Relaxed structures from a DFT study of Pt on Zr's site at the coherent twin boundary through the cations on (111) in ZrN (Fm-3m)

They can include metastable forms and reference structures, such as a clean host or a free molecule. Learned potentials proposed many of the starting structures, and made any amorphous part.

A guest at one site (N126PtZr125), relaxed in r2SCAN:
252
Lattice="9.7285 0 0 -4.8643 8.4252 0 0 0 37.2119" pbc="T T T"
Zr 1.621 0.936 1.262
Zr 4.864 0.941 1.274
Zr 8.107 0.941 1.274
Zr -0.004 3.742 1.274
Zr 3.247 3.742 1.274
Zr 6.486 3.745 1.266
Zr -1.626 6.551 1.274
Zr 1.621 6.553 1.251
Zr 4.869 6.551 1.274
N 0.003 1.87 2.595
N 3.24 1.87 2.595
N 6.486 1.872 2.584
N -1.622 4.681 2.584
N 1.621 4.673 2.575
N 4.864 4.681 2.584
N -3.243 7.493 2.595
N -0.007 7.493 2.575
N 3.25 7.493 2.575
Zr 0.01 0.006 3.925
Zr 3.233 0.006 3.925
Zr 1.621 2.797 3.925
Zr 4.875 2.815 3.91
Zr 8.096 2.815 3.91
Zr 0.007 5.621 3.896
Zr 3.236 5.621 3.896
Zr 6.486 5.604 3.91
Zr 1.621 8.417 3.896
N 1.621 6.553 5.192
N 1.621 0.936 5.282
N 4.85 0.952 5.259
N 8.121 0.952 5.259
N -0.006 3.724 5.259
N 3.249 3.724 5.259
N 6.486 3.745 5.266
N -1.642 6.557 5.259
N 4.885 6.557 5.259
Zr 1.621 4.728 6.513
Zr 0.041 7.465 6.513
Zr 3.202 7.465 6.513
Zr 0.03 1.855 6.623
Zr 3.212 1.855 6.623
Zr 6.486 1.872 6.564
Zr -1.621 4.681 6.564
Zr 4.864 4.681 6.564
Zr -3.243 7.524 6.623
N 6.486 0.001 7.846
N 1.621 2.972 7.786
N -0.001 5.616 7.846
N 3.243 5.616 7.846
N -1.48 8.344 7.786
N 4.723 8.344 7.786
N -1.598 2.795 7.861
N 4.841 2.795 7.861
N -3.243 5.643 7.861
Pt 1.621 0.936 9.247
Zr 4.856 0.897 9.247
Zr 8.115 0.897 9.247
Zr 6.486 3.745 9.247
Zr 0.038 3.757 9.247
Zr 3.205 3.757 9.247
Zr -1.592 6.58 9.247
Zr 1.621 6.553 9.247
Zr 4.835 6.58 9.247
N 6.486 0.001 10.648
N -1.598 2.795 10.633
N 4.841 2.795 10.633
N -3.243 5.643 10.633
N -0.001 5.616 10.648
N 3.243 5.616 10.648
N 1.621 2.972 10.708
N -1.48 8.344 10.708
N 4.723 8.344 10.708
Zr 0.03 1.855 11.871
Zr 3.212 1.855 11.871
Zr 6.486 1.872 11.93
Zr -1.621 4.681 11.93
Zr 4.864 4.681 11.93
Zr -3.243 7.524 11.871
Zr 1.621 4.728 11.981
Zr 0.041 7.465 11.981
Zr 3.202 7.465 11.981
N 1.621 0.936 13.212
N 4.85 0.952 13.235
N 8.121 0.952 13.235
N -0.006 3.724 13.235
N 3.249 3.724 13.235
N 6.486 3.745 13.228
N -1.642 6.557 13.235
N 4.885 6.557 13.235
N 1.621 6.553 13.302
Zr 0.01 0.006 14.569
Zr 3.233 0.006 14.569
Zr 1.621 2.797 14.569
Zr 4.875 2.815 14.584
Zr 8.096 2.815 14.584
Zr 0.007 5.621 14.598
Zr 3.236 5.621 14.598
Zr 6.486 5.604 14.584
Zr 1.621 8.417 14.598
N 0.003 1.87 15.899
N 3.24 1.87 15.899
N 6.486 1.872 15.91
N -1.622 4.681 15.91
N 1.621 4.673 15.919
N 4.864 4.681 15.91
N -3.243 7.493 15.899
N -0.007 7.493 15.919
N 3.25 7.493 15.919
Zr 1.621 0.936 17.232
Zr 4.864 0.941 17.22
Zr 8.107 0.941 17.22
Zr -0.004 3.742 17.22
Zr 3.247 3.742 17.22
Zr 6.486 3.745 17.228
Zr -1.626 6.551 17.22
Zr 1.621 6.553 17.243
Zr 4.869 6.551 17.22
N 6.486 0.001 18.549
N 1.621 2.812 18.547
N -0.001 5.616 18.549
N 3.244 5.616 18.549
N -1.619 8.423 18.547
N 4.861 8.423 18.547
N -1.621 2.808 18.554
N 4.863 2.808 18.554
N -3.243 5.618 18.554
Zr 0.002 1.871 19.877
Zr 3.241 1.871 19.877
Zr 6.486 1.869 19.877
Zr -1.618 4.682 19.877
Zr 1.621 4.678 19.879
Zr 4.861 4.682 19.877
Zr -3.243 7.491 19.877
Zr -0.002 7.49 19.879
Zr 3.245 7.49 19.879
N 1.621 0.936 21.195
N 4.863 0.938 21.192
N 8.108 0.938 21.192
N -0.001 3.743 21.192
N 3.244 3.743 21.192
N 6.486 3.745 21.189
N -1.623 6.553 21.192
N 1.621 6.553 21.189
N 4.866 6.553 21.192
Zr -1.622 2.809 22.512
Zr 1.621 2.811 22.511
Zr 4.865 2.809 22.512
Zr -3.243 5.616 22.512
Zr 0.001 5.617 22.513
Zr 3.242 5.617 22.513
Zr -1.619 8.424 22.511
Zr 1.621 8.424 22.513
Zr 4.862 8.424 22.511
N 0.001 1.872 23.863
N 3.242 1.872 23.863
N 6.486 1.871 23.863
N -1.621 4.681 23.863
N 1.621 4.678 23.865
N 4.864 4.681 23.863
N -3.243 7.49 23.863
N -0.002 7.49 23.865
N 3.245 7.49 23.865
Zr 1.621 0.936 25.173
Zr 4.866 0.936 25.172
Zr 8.106 0.936 25.172
Zr -0.001 3.746 25.172
Zr 3.244 3.746 25.172
Zr 6.486 3.745 25.168
Zr -1.621 6.552 25.172
Zr 1.621 6.553 25.168
Zr 4.864 6.552 25.172
N -0.001 0 26.45
N 3.243 0 26.45
N 6.486 0 26.452
N -1.622 2.809 26.451
N 1.621 2.809 26.45
N 4.865 2.809 26.451
N -3.243 5.616 26.451
N 0 5.617 26.452
N 3.243 5.617 26.452
Zr 0 1.872 27.853
Zr 3.243 1.872 27.853
Zr 6.486 1.872 27.853
Zr -1.621 4.681 27.853
Zr 1.621 4.681 27.853
Zr 4.864 4.681 27.853
Zr -3.243 7.489 27.853
Zr 0 7.489 27.853
Zr 3.242 7.489 27.853
N -0.001 0 29.255
N 3.243 0 29.255
N 6.486 0 29.254
N -1.622 2.809 29.254
N 1.621 2.809 29.255
N 4.865 2.809 29.254
N -3.243 5.616 29.254
N 0 5.617 29.254
N 3.243 5.617 29.254
Zr 1.621 0.936 30.533
Zr 4.866 0.936 30.533
Zr 8.106 0.936 30.533
Zr -0.001 3.746 30.533
Zr 3.244 3.746 30.533
Zr 6.486 3.745 30.538
Zr -1.621 6.552 30.533
Zr 1.621 6.553 30.538
Zr 4.864 6.552 30.533
N 0.001 1.872 31.843
N 3.242 1.872 31.843
N 6.486 1.871 31.843
N -1.621 4.681 31.843
N 1.621 4.678 31.841
N 4.864 4.681 31.843
N -3.243 7.49 31.843
N -0.002 7.49 31.841
N 3.245 7.49 31.841
Zr -1.622 2.809 33.193
Zr 1.621 2.811 33.195
Zr 4.865 2.809 33.193
Zr -3.243 5.616 33.193
Zr 0.001 5.617 33.192
Zr 3.242 5.617 33.192
Zr -1.619 8.424 33.195
Zr 1.621 8.424 33.192
Zr 4.862 8.424 33.195
N 1.621 0.936 34.511
N 4.863 0.938 34.514
N 8.108 0.938 34.514
N -0.001 3.743 34.514
N 3.244 3.743 34.514
N 6.486 3.745 34.517
N -1.623 6.553 34.514
N 1.621 6.553 34.517
N 4.866 6.553 34.514
Zr 0.002 1.871 35.829
Zr 3.241 1.871 35.829
Zr 6.486 1.869 35.829
Zr -1.618 4.682 35.829
Zr 1.621 4.678 35.826
Zr 4.861 4.682 35.829
Zr -3.243 7.491 35.829
Zr -0.002 7.49 35.826
Zr 3.245 7.49 35.826
N 6.486 0.001 37.157
N -1.621 2.808 37.152
N 1.621 2.812 37.159
N 4.863 2.808 37.152
N -3.243 5.618 37.152
N -0.001 5.616 37.157
N 3.244 5.616 37.157
N -1.619 8.423 37.159
N 4.861 8.423 37.159

A guest at one site (N126PtZr125), relaxed in r2SCAN:
252
Lattice="9.7285 0 0 -4.8643 8.4252 0 0 0 37.2119" pbc="T T T"
Zr 1.619 0.934 1.26
Zr 4.867 0.934 1.26
Zr 8.107 0.941 1.26
Zr -0.009 3.749 1.251
Zr 3.243 3.748 1.26
Zr 6.494 3.749 1.251
Zr -1.621 6.543 1.251
Zr 1.617 6.55 1.26
Zr 4.869 6.55 1.26
N 0.015 1.884 2.586
N 3.243 1.872 2.559
N 6.471 1.884 2.586
N -1.621 4.681 2.593
N 1.618 4.662 2.586
N 4.867 4.662 2.586
N -3.225 7.496 2.586
N -0.018 7.496 2.586
N 3.243 7.489 2.571
Zr 1.595 2.824 3.887
Zr 4.891 2.824 3.887
Zr 8.107 2.799 3.914
Zr 0.008 5.621 3.914
Zr 3.243 5.642 3.851
Zr 6.477 5.621 3.914
Zr -1.621 8.394 3.887
Zr 1.643 8.413 3.851
Zr 4.842 8.413 3.851
N 1.429 0.825 5.201
N 5.057 0.825 5.201
N 3.243 3.967 5.201
N 8.107 0.94 5.259
N 0.016 3.735 5.268
N 6.469 3.735 5.268
N -1.621 6.572 5.268
N 1.618 6.551 5.259
N 4.868 6.551 5.259
Pt 3.243 1.872 5.821
Zr 3.243 7.489 6.542
Zr 0.063 1.886 6.614
Zr 6.423 1.886 6.614
Zr 1.641 4.619 6.614
Zr 4.844 4.619 6.614
Zr -1.621 4.681 6.577
Zr -3.2 7.537 6.614
Zr -0.043 7.537 6.614
N 8.107 2.789 7.844
N 0.017 5.627 7.844
N 6.468 5.627 7.844
N 0.008 0.005 7.858
N 6.477 0.005 7.858
N 3.243 5.607 7.858
N 1.534 2.859 7.951
N 4.952 2.859 7.951
N -1.621 8.324 7.951
Zr 1.644 0.949 9.243
Zr 4.842 0.949 9.243
Zr 3.243 3.718 9.243
Zr 8.107 0.921 9.256
Zr -0.026 3.759 9.299
Zr 6.511 3.759 9.299
Zr -1.621 6.523 9.299
Zr 1.634 6.56 9.256
Zr 4.851 6.56 9.256
N 0.003 0.002 10.669
N 6.483 0.002 10.669
N 1.613 2.813 10.682
N 4.873 2.813 10.682
N 8.107 2.8 10.672
N 0.007 5.621 10.672
N 3.243 5.613 10.669
N 6.479 5.621 10.672
N -1.621 8.416 10.682
Zr -0.001 1.869 11.929
Zr 3.243 1.872 11.94
Zr 6.487 1.869 11.929
Zr 1.624 4.683 11.929
Zr 4.862 4.683 11.929
Zr -3.247 7.49 11.929
Zr 0.004 7.49 11.929
Zr -1.621 4.681 11.968
Zr 3.243 7.489 11.951
N 1.621 0.936 13.251
N 4.865 0.936 13.251
N 8.107 0.937 13.251
N 0.005 3.742 13.251
N 3.243 3.745 13.251
N 6.481 3.742 13.251
N -1.621 6.559 13.251
N 1.621 6.552 13.251
N 4.865 6.552 13.251
Zr 0.002 0.001 14.604
Zr 6.483 0.001 14.604
Zr 1.617 2.811 14.602
Zr 4.869 2.811 14.602
Zr 8.107 2.804 14.606
Zr 0.004 5.619 14.606
Zr 3.243 5.614 14.604
Zr 6.482 5.619 14.606
Zr -1.621 8.42 14.602
N 0.001 1.872 15.92
N 3.243 1.872 15.914
N 6.485 1.872 15.92
N -1.621 4.681 15.916
N 1.622 4.68 15.92
N 4.863 4.68 15.92
N -3.243 7.49 15.92
N 0 7.49 15.92
N 3.243 7.489 15.917
Zr 1.621 0.936 17.23
Zr 4.865 0.936 17.23
Zr 8.107 0.938 17.23
Zr 0.001 3.744 17.23
Zr 3.243 3.745 17.23
Zr 6.485 3.744 17.23
Zr -1.621 6.554 17.23
Zr 1.62 6.552 17.23
Zr 4.866 6.552 17.23
N 3.243 0 18.558
N 6.487 -0.001 18.558
N 9.727 -0.001 18.558
N -1.621 2.809 18.559
N 1.622 2.808 18.558
N 4.864 2.808 18.558
N -3.242 5.617 18.559
N 0 5.617 18.559
N 3.243 5.618 18.558
Zr 0 1.872 19.886
Zr 3.243 1.872 19.883
Zr 6.485 1.872 19.886
Zr -1.621 4.681 19.884
Zr 1.622 4.681 19.886
Zr 4.864 4.681 19.886
Zr -3.243 7.49 19.886
Zr 0 7.49 19.886
Zr 3.243 7.489 19.884
N 1.622 0.936 21.196
N 4.864 0.936 21.196
N 8.107 0.936 21.195
N 0 3.745 21.195
N 3.243 3.744 21.196
N 6.486 3.745 21.195
N -1.621 6.553 21.195
N 1.621 6.553 21.195
N 4.864 6.553 21.195
Zr 3.243 0.001 22.514
Zr -1.621 2.81 22.516
Zr 1.622 2.808 22.514
Zr 4.863 2.808 22.514
Zr -3.242 5.616 22.516
Zr -0.001 5.616 22.516
Zr 3.243 5.619 22.515
Zr 1.623 8.424 22.515
Zr 4.863 8.424 22.515
N 0.001 1.872 23.865
N 3.243 1.872 23.866
N 6.485 1.872 23.865
N -1.621 4.681 23.865
N 1.622 4.68 23.865
N 4.863 4.68 23.865
N -3.243 7.49 23.865
N 0 7.49 23.865
N 3.243 7.489 23.866
Zr 1.622 0.936 25.171
Zr 4.864 0.936 25.171
Zr 8.107 0.936 25.17
Zr -0.001 3.745 25.169
Zr 3.243 3.744 25.171
Zr 6.487 3.745 25.169
Zr -1.621 6.552 25.169
Zr 1.621 6.553 25.17
Zr 4.864 6.553 25.17
N 0 0 26.451
N 3.243 -0.001 26.451
N 6.486 0 26.451
N -1.621 2.808 26.452
N 1.621 2.809 26.451
N 4.865 2.809 26.451
N -3.243 5.617 26.452
N 0.001 5.617 26.452
N 3.243 5.617 26.451
Zr 0 1.872 27.852
Zr 3.243 1.872 27.852
Zr 6.485 1.872 27.852
Zr -1.621 4.681 27.852
Zr 1.622 4.68 27.852
Zr 4.864 4.68 27.852
Zr -3.243 7.489 27.852
Zr 0 7.489 27.852
Zr 3.243 7.489 27.853
N 0 0 29.252
N 3.243 0 29.253
N 6.485 0 29.252
N -1.621 2.808 29.253
N 1.622 2.808 29.253
N 4.864 2.808 29.253
N -3.243 5.617 29.253
N 0 5.617 29.253
N 3.243 5.616 29.252
Zr 1.621 0.936 30.529
Zr 4.865 0.936 30.529
Zr 8.107 0.936 30.525
Zr 0 3.745 30.525
Zr 3.243 3.745 30.529
Zr 6.486 3.745 30.525
Zr -1.621 6.553 30.525
Zr 1.622 6.553 30.525
Zr 4.864 6.553 30.525
N 0.001 1.874 31.837
N 3.243 1.872 31.831
N 6.485 1.874 31.837
N -1.621 4.681 31.834
N 1.62 4.679 31.837
N 4.866 4.679 31.837
N -3.241 7.488 31.837
N -0.002 7.488 31.837
N 3.243 7.489 31.837
Zr 3.243 0.006 33.189
Zr 1.627 2.805 33.189
Zr 4.859 2.805 33.189
Zr 8.107 2.806 33.19
Zr 0.002 5.618 33.19
Zr 3.243 5.619 33.189
Zr 6.484 5.618 33.19
Zr 1.623 8.424 33.189
Zr 4.863 8.424 33.189
N 1.62 0.935 34.506
N 4.865 0.935 34.506
N 8.107 0.936 34.507
N -0.003 3.746 34.502
N 3.243 3.746 34.506
N 6.489 3.746 34.502
N -1.621 6.55 34.502
N 1.621 6.553 34.507
N 4.864 6.553 34.507
Zr -0.001 1.876 35.814
Zr 3.243 1.872 35.825
Zr 6.486 1.876 35.814
Zr -1.621 4.681 35.826
Zr 1.618 4.679 35.814
Zr 4.868 4.679 35.814
Zr -3.24 7.487 35.814
Zr -0.003 7.487 35.814
Zr 3.243 7.489 35.808
N 1.62 2.809 37.148
N 4.865 2.809 37.148
N 8.107 2.805 37.14
N 0.003 5.618 37.14
N 3.243 5.619 37.135
N 6.483 5.618 37.14
N -1.621 8.424 37.148
N 1.623 8.424 37.135
N 4.863 8.424 37.135

A guest at one site (N126PtZr125), relaxed in r2SCAN:
252
Lattice="9.7285 0 0 -4.8643 8.4252 0 0 0 37.2119" pbc="T T T"
Zr 0 3.795 1.204
Zr -1.577 6.527 1.204
Zr 1.577 6.527 1.204
Zr 1.601 0.924 1.299
Zr 4.864 0.935 1.263
Zr 8.128 0.924 1.299
Zr 3.242 3.745 1.263
Zr 6.487 3.745 1.263
Zr 4.864 6.577 1.299
N 0 1.962 2.469
N -3.165 7.444 2.469
N 3.165 7.444 2.469
N 3.243 1.872 2.588
N 6.486 1.872 2.588
N -1.642 4.669 2.594
N 1.642 4.669 2.594
N 4.864 4.681 2.588
N 0 7.512 2.594
Zr -1.574 2.765 3.875
Zr 1.574 2.765 3.875
Zr 4.864 2.808 3.915
Zr 0 5.617 3.889
Zr -3.257 5.68 3.875
Zr 3.257 5.68 3.875
Zr -1.683 8.406 3.875
Zr 1.683 8.406 3.875
Pt 0 0 4.639
N 4.864 0.936 5.249
N 3.243 3.744 5.249
N 6.486 3.744 5.249
N 1.806 1.043 5.29
N 7.922 1.043 5.29
N 0 3.727 5.252
N 4.864 6.34 5.29
N -1.637 6.562 5.252
N 1.637 6.562 5.252
Zr -1.618 4.682 6.549
Zr 1.618 4.682 6.549
Zr 0 7.486 6.549
Zr 0 1.894 6.595
Zr 3.254 1.879 6.64
Zr 6.475 1.879 6.64
Zr 4.864 4.668 6.64
Zr -3.224 7.478 6.595
Zr 3.224 7.478 6.595
N -1.609 2.806 7.845
N 1.609 2.806 7.845
N -3.239 5.628 7.845
N 0 5.617 7.841
N 3.239 5.628 7.845
N -1.629 8.416 7.845
N 1.629 8.416 7.845
N 0 0 7.875
N 4.864 2.808 7.86
Zr 1.618 0.934 9.26
Zr 4.864 0.924 9.256
Zr 8.111 0.934 9.26
Zr 0 3.754 9.255
Zr 3.232 3.751 9.256
Zr 6.496 3.751 9.256
Zr -1.613 6.548 9.255
Zr 1.613 6.548 9.255
Zr 4.864 6.557 9.26
N 0 0 10.662
N 3.242 0.003 10.656
N 6.487 0.003 10.656
N 1.623 2.806 10.656
N 4.864 2.808 10.656
N 8.105 2.806 10.656
N 0 5.617 10.653
N 3.246 5.616 10.656
N 6.483 5.616 10.656
Zr 0 1.874 11.945
Zr 3.242 1.872 11.947
Zr 6.486 1.872 11.947
Zr -1.62 4.681 11.945
Zr 1.62 4.681 11.945
Zr 4.864 4.681 11.947
Zr -3.241 7.488 11.945
Zr 0 7.487 11.945
Zr 3.241 7.488 11.945
N 1.621 0.936 13.245
N 4.864 0.934 13.243
N 8.107 0.936 13.245
N 0 3.744 13.247
N 3.241 3.745 13.243
N 6.487 3.745 13.243
N -1.622 6.553 13.247
N 1.622 6.553 13.247
N 4.864 6.553 13.245
Zr 0 0 14.594
Zr 3.243 0 14.594
Zr 6.486 0 14.594
Zr -1.622 2.808 14.594
Zr 1.622 2.808 14.594
Zr 4.864 2.808 14.591
Zr -3.243 5.617 14.594
Zr 0 5.617 14.592
Zr 3.243 5.617 14.594
N 0 1.873 15.916
N 3.243 1.872 15.916
N 6.486 1.872 15.916
N -1.621 4.681 15.915
N 1.621 4.681 15.915
N 4.864 4.681 15.916
N -3.242 7.489 15.916
N 0 7.488 15.915
N 3.242 7.489 15.916
Zr 1.621 0.936 17.227
Zr 4.864 0.937 17.227
Zr 8.108 0.936 17.227
Zr 0 3.744 17.228
Zr 3.243 3.744 17.227
Zr 6.485 3.744 17.227
Zr -1.622 6.553 17.228
Zr 1.622 6.553 17.228
Zr 4.864 6.554 17.227
N 0 0 18.554
N 3.243 0.001 18.553
N 6.486 0.001 18.553
N -1.622 2.808 18.553
N 1.622 2.808 18.553
N 4.864 2.808 18.553
N -3.243 5.617 18.553
N 0 5.617 18.552
N 3.243 5.617 18.553
Zr 0 1.873 19.879
Zr 3.243 1.873 19.879
Zr 6.485 1.873 19.879
Zr -1.62 4.681 19.879
Zr 1.62 4.681 19.879
Zr 4.864 4.68 19.879
Zr -3.242 7.489 19.879
Zr 0 7.488 19.879
Zr 3.242 7.489 19.879
N 1.621 0.936 21.19
N 4.864 0.936 21.19
N 8.108 0.936 21.19
N 0 3.744 21.192
N 3.243 3.745 21.19
N 6.486 3.745 21.19
N -1.622 6.553 21.192
N 1.622 6.553 21.192
N 4.864 6.554 21.19
Zr 0 0 22.514
Zr 3.243 0.001 22.512
Zr 6.485 0.001 22.512
Zr 1.623 2.808 22.512
Zr 4.864 2.808 22.513
Zr 8.106 2.808 22.512
Zr 0 5.617 22.511
Zr 3.244 5.616 22.512
Zr 6.485 5.616 22.512
N 0 1.873 23.86
N 3.242 1.872 23.861
N 6.486 1.872 23.861
N -1.621 4.681 23.86
N 1.621 4.681 23.86
N 4.864 4.681 23.861
N -3.242 7.489 23.86
N 0 7.488 23.86
N 3.242 7.489 23.86
Zr 1.622 0.936 25.165
Zr 4.864 0.937 25.164
Zr 8.107 0.936 25.165
Zr 0 3.745 25.165
Zr 3.243 3.744 25.164
Zr 6.485 3.744 25.164
Zr -1.621 6.553 25.165
Zr 1.621 6.553 25.165
Zr 4.864 6.553 25.165
N 0 0 26.445
N 3.242 0 26.447
N 6.486 0 26.447
N -1.621 2.808 26.447
N 1.621 2.808 26.447
N 4.864 2.808 26.448
N -3.243 5.618 26.447
N 0 5.617 26.448
N 3.243 5.618 26.447
Zr 0 1.872 27.848
Zr 3.244 1.873 27.847
Zr 6.485 1.873 27.847
Zr -1.622 4.68 27.848
Zr 1.622 4.68 27.848
Zr 4.864 4.68 27.847
Zr -3.243 7.489 27.848
Zr 0 7.49 27.848
Zr 3.243 7.489 27.848
N 0 0 29.246
N 3.242 0.002 29.249
N 6.487 0.002 29.249
N 1.623 2.807 29.249
N 8.106 2.807 29.249
N 0 5.617 29.25
N 3.245 5.617 29.249
N 6.484 5.617 29.249
N 4.864 2.808 29.25
Zr 1.621 0.936 30.521
Zr 4.864 0.935 30.525
Zr 8.108 0.936 30.521
Zr 0 3.746 30.516
Zr 3.242 3.745 30.525
Zr 6.487 3.745 30.525
Zr -1.62 6.552 30.516
Zr 1.62 6.552 30.516
Zr 4.864 6.554 30.521
N 0 1.875 31.831
N 3.244 1.873 31.828
N 6.485 1.873 31.828
N -1.624 4.679 31.83
N 1.624 4.679 31.83
N 4.864 4.68 31.828
N -3.24 7.488 31.831
N 0 7.492 31.83
N 3.24 7.488 31.831
Zr 0 0 33.192
Zr 3.24 0.006 33.186
Zr 6.489 0.006 33.186
Zr 1.625 2.803 33.186
Zr 4.864 2.808 33.182
Zr 8.104 2.803 33.186
Zr 0 5.617 33.17
Zr 3.249 5.617 33.186
Zr 6.479 5.617 33.186
N 1.622 0.937 34.507
N 4.864 0.935 34.497
N 8.106 0.937 34.507
N 0 3.741 34.492
N 3.242 3.745 34.497
N 6.487 3.745 34.497
N -1.624 6.554 34.492
N 1.624 6.554 34.492
N 4.864 6.552 34.507
Zr 0 1.873 35.807
Zr 3.247 1.875 35.816
Zr 6.482 1.875 35.816
Zr -1.618 4.683 35.803
Zr 1.618 4.683 35.803
Zr 4.864 4.676 35.816
Zr -3.242 7.489 35.807
Zr 0 7.485 35.803
Zr 3.242 7.489 35.807
N 0 0 37.145
N 3.233 0.004 37.144
N 6.496 0.004 37.144
N 1.62 2.797 37.144
N 8.108 2.797 37.144
N 0 5.617 37.073
N 3.252 5.623 37.144
N 6.477 5.623 37.144
N 4.864 2.808 37.153
